Relaxed crystal structures

La2B12H (P4/mmm), relaxed in r2SCAN:
{"group": "P4/mmm", "cell": {"a": 4.201, "c": 8.308}, "sites": [["H", "1a", 0, 0, 0], ["La", "2g", 0, 0, 0.2443], ["B", "4n", 0.202, 0.5, 0], ["B", "4o", 0.201, 0.5, 0.5], ["B", "2h", 0.5, 0.5, 0.1489], ["B", "2h", 0.5, 0.5, 0.3508]]}

PrB6 (Pm-3m), relaxed in r2SCAN:
{"group": "Pm-3m", "cell": {"a": 4.141}, "sites": [["Pr", "1a", 0, 0, 0], ["B", "6f", 0.2001, 0.5, 0.5]]}

ScGa6 (P4/nbm), relaxed in r2SCAN:
{"group": "P4/nbm", "origin": 2, "cell": {"a": 5.846, "c": 7.357}, "sites": [["Sc", "2c", 0.75, 0.25, 0], ["Ga", "4g", 0.25, 0.25, 0.1614], ["Ga", "8m", 0.4232, 0.5768, 0.351]]}

PmB6 (Pm-3m), relaxed in r2SCAN:
{"group": "Pm-3m", "cell": {"a": 4.119}, "sites": [["Pm", "1a", 0, 0, 0], ["B", "6f", 0.1996, 0.5, 0.5]]}

AcB6 (Pm-3m), relaxed in revTPSS:
{"group": "Pm-3m", "cell": {"a": 4.183}, "sites": [["Ac", "1a", 0, 0, 0], ["B", "6f", 0.2003, 0.5, 0.5]]}
